Relaxed point defects in Cd2SnSiP4 (I-4)

Each is one defect in a periodic cell, named by the atoms that it adds and removes. Nearby atoms may have rearranged, and its site needn't be the most stable one. Unless it was free, the lattice is the bulk crystal's, which may come from another functional.

B in place of one P atom (BCd12P23Si6Sn6, charge +2), loosely relaxed in HSE06:
48
Lattice="2.905 -8.7151 -5.5242 2.905 8.7151 -5.5242 8.7151 -2.905 5.5242" pbc="T T T"
Si 8.671 -0.015 -8.296
Cd 5.744 2.897 -8.303
Cd 5.547 -2.67 -7.982
P 4.19 1.273 -7.048
P 4.254 -4.565 -6.947
P 7.394 -1.269 -6.948
Cd 2.907 -8.698 -5.519
Cd 8.699 -2.934 -5.508
Cd 2.952 -2.846 -5.501
Sn 5.88 0.179 -5.545
Sn 5.796 -5.811 -5.42
P 5.129 3.673 -4.388
B 6.121 2.079 -4.308
P 12.897 -4.209 -4.066
P 10.347 -1.606 -4.103
P 4.605 -1.463 -4.096
P 4.477 -7.388 -4.006
P 7.127 -4.234 -4.011
Si 11.593 -2.921 -2.783
Si 5.854 -2.83 -2.831
Cd 8.725 -5.823 -2.723
Cd 2.957 -0.005 -2.747
Cd 8.705 5.792 -2.703
Cd 8.974 -0.203 -2.531
Si 5.858 2.767 -2.461
P 4.475 -4.139 -1.613
P 10.281 -10.006 -1.463
P 7.134 -7.488 -1.478
P 10.276 -4.19 -1.465
P 1.296 -1.614 -1.489
P 7.142 -1.581 -1.449
P 10.291 1.661 -1.449
P 7.183 4.166 -1.383
P 4.427 1.556 -1.297
Cd 6.011 -5.608 -0.254
Sn 2.962 -2.844 -0.123
Sn 8.739 -8.708 0.007
Sn 8.729 -2.898 0.025
Cd 11.56 -0.063 -0.033
Cd 5.799 -0.062 0.114
Sn 8.705 2.868 0.084
P 10.021 -7.111 1.447
P 7.396 -4.459 1.509
P 4.143 -1.406 1.539
P 10.029 -1.347 1.536
P 7.421 1.295 1.533
Si 8.717 -5.827 2.729
Si 8.722 -0.016 2.795

B in place of one P atom (BCd12P23Si6Sn6, charge +1, atomic moments summing to 0.5 μB), loosely relaxed in HSE06:
48
Lattice="2.905 -8.7151 -5.5242 2.905 8.7151 -5.5242 8.7151 -2.905 5.5242" pbc="T T T"
Si 8.691 -0.004 -8.286
Cd 5.537 -2.643 -7.992
P 4.193 1.306 -7.059
P 4.255 -4.558 -6.968
P 7.36 -1.222 -6.948
Cd 2.927 -8.688 -5.527
Sn 5.832 -5.813 -5.467
Cd 8.674 -2.886 -5.525
Cd 2.946 -2.848 -5.5
Sn 5.865 0.239 -5.501
Cd 8.538 2.818 -5.445
B 6.394 2.176 -4.394
P 5.088 3.612 -4.449
P 12.876 -4.186 -4.083
P 10.355 -1.586 -4.116
P 4.607 -1.474 -4.087
P 4.507 -7.371 -4.023
P 7.125 -4.221 -4.032
Cd 2.889 -5.778 -2.762
Si 5.839 -2.854 -2.808
Si 11.593 -2.896 -2.779
Cd 8.679 -5.811 -2.7
Cd 2.944 -0.016 -2.747
Cd 8.726 5.785 -2.735
Cd 8.953 -0.167 -2.566
Si 5.94 2.753 -2.55
P 10.281 -9.998 -1.471
P 4.532 -4.16 -1.538
P 10.28 -4.19 -1.476
P 1.32 -1.624 -1.469
P 7.138 -1.568 -1.468
P 10.273 1.673 -1.455
P 7.076 -7.421 -1.429
P 4.471 1.567 -1.372
P 7.15 4.214 -1.403
Sn 2.954 -2.914 -0.073
Sn 8.728 -8.676 -0.016
Sn 8.69 -2.925 0.002
Cd 11.547 -0.042 -0.019
Cd 5.788 -0.049 0.099
Sn 8.673 2.901 0.054
P 10.016 -7.105 1.462
P 7.371 -4.514 1.463
P 4.151 -1.394 1.534
P 9.992 -1.366 1.515
P 7.409 1.323 1.532
Si 8.712 -5.799 2.738
Si 8.714 -0.01 2.775

B in place of one P atom (BCd12P23Si6Sn6), relaxed in HSE06:
48
Lattice="2.905 -8.7151 -5.5242 2.905 8.7151 -5.5242 8.7151 -2.905 5.5242" pbc="T T T"
Si 8.711 -0.004 -8.258
Cd 5.534 -2.619 -7.996
P 4.191 1.302 -7.059
P 4.256 -4.557 -6.984
P 7.337 -1.196 -6.929
Cd 8.672 -2.88 -5.555
Sn 5.827 -5.814 -5.467
Cd 2.914 -2.876 -5.512
Sn 5.808 0.241 -5.432
Cd 8.516 2.704 -5.278
P 5.108 3.56 -4.465
B 6.501 2.105 -4.372
P 12.86 -4.165 -4.092
P 10.326 -1.56 -4.118
P 4.564 -1.528 -4.092
P 4.52 -7.373 -4.003
P 7.121 -4.212 -4.047
Si 5.823 -2.866 -2.8
Si 11.577 -2.87 -2.786
Cd 2.937 -5.763 -2.7
Cd 8.672 -5.81 -2.716
Cd 2.937 -0.036 -2.743
Cd 8.854 -0.025 -2.689
Cd 8.746 5.75 -2.747
Si 5.947 2.701 -2.574
P 10.3 -10.013 -1.472
P 4.624 -4.197 -1.474
P 10.276 -4.181 -1.491
P 7.142 -1.54 -1.51
P 10.283 1.683 -1.472
P 7.096 -7.4 -1.414
P 1.367 -1.658 -1.434
P 4.458 1.559 -1.371
P 7.133 4.196 -1.42
Sn 8.738 -8.685 -0.021
Sn 3 -2.985 -0.03
Sn 8.696 -2.894 -0.025
Cd 0.058 0.013 0.001
Cd 11.566 -0.02 -0.017
Sn 8.678 2.91 0.037
Cd 5.782 -0.056 0.098
P 7.42 -4.512 1.434
P 10.028 -7.132 1.488
P 10.004 -1.361 1.497
P 7.419 1.325 1.52
P 4.167 -1.397 1.553
Si 8.743 -5.779 2.744
Si 8.719 -0.018 2.761

B in place of one P atom (BCd12P23Si6Sn6, charge -1, atomic moments summing to 0.5 μB), loosely relaxed in HSE06:
48
Lattice="2.905 -8.7151 -5.5242 2.905 8.7151 -5.5242 8.7151 -2.905 5.5242" pbc="T T T"
Cd 5.844 -2.891 -8.269
Si 8.726 -0.02 -8.262
Cd 5.83 2.908 -8.241
P 4.246 -4.525 -7.011
P 7.36 -1.252 -6.961
P 4.255 1.271 -6.974
Cd 2.931 -8.719 -5.506
Sn 5.832 -5.827 -5.547
Cd 2.919 -2.901 -5.525
Cd 8.723 -2.894 -5.536
Sn 5.827 5.772 -5.531
Sn 5.888 0.121 -5.385
Cd 8.609 2.643 -5.247
P 7.097 -4.245 -4.051
P 4.552 -7.38 -4.032
P 12.905 -4.238 -4.047
P 4.552 -1.6 -4.048
P 10.338 -1.545 -4.038
B 6.936 1.583 -4.032
P 4.547 4.216 -4.042
Cd 8.628 0.221 -3.001
Si 5.891 2.788 -2.856
Cd 8.71 -5.821 -2.763
Si 11.63 -2.892 -2.756
Cd 2.936 -0.019 -2.773
Cd 8.721 5.763 -2.767
Si 5.81 -2.936 -2.737
P 7.167 -1.551 -1.568
P 10.302 -10.031 -1.491
P 7.137 -7.414 -1.451
P 10.291 -4.197 -1.491
P 1.357 -1.621 -1.474
P 4.493 1.599 -1.497
P 10.28 1.623 -1.514
P 7.109 4.175 -1.496
P 4.552 -4.271 -1.381
Sn 8.703 -2.879 -0.06
Sn 8.735 -8.726 -0.019
Cd 5.811 -0.018 -0.007
Cd 11.627 0.012 -0.023
Sn 8.711 2.925 -0.032
P 7.445 -4.495 1.433
P 10.021 -7.151 1.482
P 4.194 -1.352 1.484
P 10.004 -1.345 1.461
P 7.448 1.328 1.467
Si 8.733 -5.799 2.752
Si 8.727 -0.015 2.752

B in place of one P atom (BCd12P23Si6Sn6, charge -2), relaxed in HSE06:
48
Lattice="2.905 -8.7151 -5.5242 2.905 8.7151 -5.5242 8.7151 -2.905 5.5242" pbc="T T T"
Cd 5.826 -0.006 -11.032
Cd 5.843 -2.885 -8.271
Si 8.729 -0.02 -8.264
Cd 5.812 2.896 -8.237
P 4.235 -4.521 -7.008
P 7.359 -1.246 -6.966
P 4.26 1.25 -6.972
Sn 5.831 -5.832 -5.558
Cd 2.924 -2.89 -5.509
Cd 8.726 -2.891 -5.539
Sn 11.602 -0.005 -5.533
Cd 2.943 2.909 -5.531
Sn 5.817 5.77 -5.538
Sn 5.964 0.183 -5.359
Cd 8.516 2.712 -5.29
P 7.081 -4.237 -4.06
P 4.575 -1.566 -4.083
P 4.549 -7.383 -4.036
P 12.891 -4.24 -4.047
P 10.307 -1.535 -4.013
B 7.012 1.584 -4.02
P 4.554 4.228 -4.016
Cd 8.52 0.219 -2.967
Si 5.949 2.775 -2.906
Cd 8.698 -5.814 -2.766
Si 5.792 -2.911 -2.753
Si 11.62 -2.88 -2.76
Cd 2.96 -0.009 -2.775
Si 11.622 2.902 -2.758
Cd 8.72 5.76 -2.771
P 10.286 -10.02 -1.483
P 7.119 -7.396 -1.453
P 10.292 -4.202 -1.491
P 1.352 -1.611 -1.483
P 7.168 -1.605 -1.521
P 4.51 1.631 -1.511
P 10.29 1.586 -1.501
P 7.115 4.175 -1.497
P 4.528 -4.237 -1.437
Sn 8.697 -2.914 -0.03
Cd 5.814 -0.009 -0.034
Sn 8.723 2.912 -0.049
P 7.436 -4.521 1.438
P 10.008 -7.152 1.48
P 4.195 -1.345 1.471
P 9.997 -1.347 1.467
P 7.445 1.334 1.464
Si 8.718 -0.012 2.753
